Relaxed surfaces of PdGe (Pnma)

Miller indices refer to the conventional cell with roughly a = 5.8 Å, b = 3.5 Å, c = 6.3 Å. A slab's termination, or an adsorbate's site, needn't be the most stable one. Unless it was free, the lattice is the bulk crystal's, which may come from another functional.

A (011) slab (16 Ge and 16 Pd atoms), relaxed in r2SCAN:
32
Lattice="5.7636 0 0 0 7.2161 0 0 0 25.6315" pbc="T T F"
Ge 3.894 0.663 7.256
Ge 4.751 4.271 7.256
Pd 5.73 2.101 8.187
Pd 2.915 5.709 8.187
Pd 2.958 2.83 8.403
Pd 5.687 6.438 8.403
Ge 1.821 0.676 9.053
Ge 1.061 4.285 9.053
Ge 4.659 2.7 10.32
Ge 3.986 6.308 10.32
Pd 0.04 0.576 11.116
Pd 2.842 4.184 11.116
Pd 2.891 1.193 11.413
Pd 5.754 4.801 11.413
Ge 1.086 2.685 12.275
Ge 1.796 6.293 12.275
Ge 4.678 0.994 13.356
Ge 3.967 4.602 13.356
Pd 2.872 2.486 14.219
Pd 0.009 6.095 14.219
Pd 5.723 3.103 14.515
Pd 2.922 6.711 14.515
Ge 1.104 0.979 15.312
Ge 1.778 4.587 15.312
Ge 3.943 3.003 16.578
Ge 4.703 6.611 16.578
Pd 2.805 0.849 17.229
Pd 0.077 4.457 17.229
Pd 0.033 1.578 17.445
Pd 2.849 5.186 17.445
Ge 1.869 3.016 18.375
Ge 1.013 6.624 18.375

A (001) slab (24 Ge and 24 Pd atoms), relaxed in r2SCAN:
48
Lattice="5.7636 0 0 0 7.1448 0 0 0 32.1041" pbc="T T F"
Ge 1.894 4.448 7.116
Ge 1.152 0.873 7.187
Pd 0.047 2.979 8.018
Pd 0.046 5.913 8.016
Pd 2.79 2.308 8.467
Pd 2.789 6.584 8.474
Ge 4.022 4.446 8.741
Ge 4.758 0.875 9.149
Ge 1.086 2.673 10.265
Ge 1.076 6.236 10.265
Pd 2.849 0.877 10.978
Pd 2.867 4.461 10.957
Pd 5.719 0.884 11.675
Pd 5.763 4.452 11.704
Ge 3.969 2.685 12.361
Ge 3.976 6.224 12.369
Ge 1.805 0.883 13.358
Ge 1.794 4.459 13.394
Pd 0.012 2.656 14.095
Pd 0.013 6.257 14.106
Pd 2.895 2.662 14.808
Pd 2.893 6.251 14.817
Ge 4.688 0.886 15.544
Ge 4.688 4.454 15.523
Ge 1.068 2.671 16.508
Ge 1.069 6.248 16.529
Pd 2.861 0.895 17.245
Pd 2.863 4.451 17.236
Pd 5.743 4.445 17.946
Pd 5.745 0.902 17.957
Ge 3.952 2.675 18.695
Ge 3.962 6.244 18.659
Ge 1.788 0.873 19.691
Ge 1.781 4.479 19.683
Pd 5.757 6.251 20.348
Pd 0.037 2.673 20.378
Pd 2.908 2.681 21.075
Pd 2.889 6.242 21.096
Ge 4.67 0.885 21.787
Ge 4.681 4.467 21.787
Ge 0.998 2.683 22.903
Ge 1.734 6.256 23.311
Pd 2.966 1.25 23.585
Pd 2.967 4.118 23.579
Pd 5.71 0.579 24.034
Pd 5.711 4.789 24.037
Ge 4.604 2.685 24.865
Ge 3.862 6.254 24.937

A (111) slab (16 Ge and 16 Pd atoms), relaxed in r2SCAN:
32
Lattice="6.7809 0 0 1.882 6.9664 0 0 0 24.9065" pbc="T T F"
Pd 2.06 5.899 7.615
Ge 6.445 6.459 7.925
Ge 6.365 2.881 8.289
Ge 2.178 3.589 8.258
Pd 4.622 4.674 8.398
Pd 3.873 1.856 8.601
Ge 1.949 0.215 8.707
Pd 6.282 0.698 9.637
Pd 7.174 4.885 9.899
Ge 4.744 5.288 10.744
Pd 2.863 3.54 10.909
Ge 4.418 1.609 11.052
Ge 7.202 2.642 11.053
Pd 1.975 0.692 11.306
Ge 1.991 5.95 11.479
Pd 6.329 6.391 12.346
Pd 5.351 3.571 12.561
Ge 2.908 4.012 13.427
Pd 1.042 2.304 13.6
Ge 2.596 0.354 13.853
Ge 5.38 1.387 13.855
Pd 2.036 6.422 13.998
Ge 6.936 4.675 14.163
Pd 4.505 5.077 15.008
Pd 3.515 2.298 15.27
Ge 1.068 2.781 16.2
Pd 5.924 1.14 16.306
Pd 7.058 5.288 16.509
Ge 3.433 0.115 16.618
Ge 2.721 6.373 16.649
Ge 5.235 3.503 16.981
Pd 2.839 4.064 17.292

A (101) slab (12 Ge and 12 Pd atoms), relaxed in r2SCAN:
24
Lattice="3.5724 0 0 0 8.5164 0 0 0 26.1033" pbc="T T F"
Ge 0.893 7.595 7.238
Ge 0.893 2.683 7.749
Pd 2.679 0.848 8.009
Pd 0.893 5.185 8.111
Pd 2.679 3.347 9.574
Ge 2.679 5.841 9.724
Pd 0.893 7.674 9.729
Ge 2.679 0.9 10.465
Ge 0.893 3.042 11.365
Ge 0.893 6.568 12.069
Pd 2.679 4.776 12.231
Pd 0.893 0.556 12.272
Pd 2.679 7.245 13.832
Pd 0.893 3.025 13.872
Ge 2.679 1.233 14.035
Ge 2.679 4.759 14.738
Ge 0.893 6.901 15.639
Pd 2.679 0.127 16.374
Ge 0.893 1.96 16.379
Pd 0.893 4.454 16.529
Pd 2.679 2.616 17.992
Pd 0.893 6.953 18.094
Ge 2.679 5.118 18.354
Ge 2.679 0.206 18.865
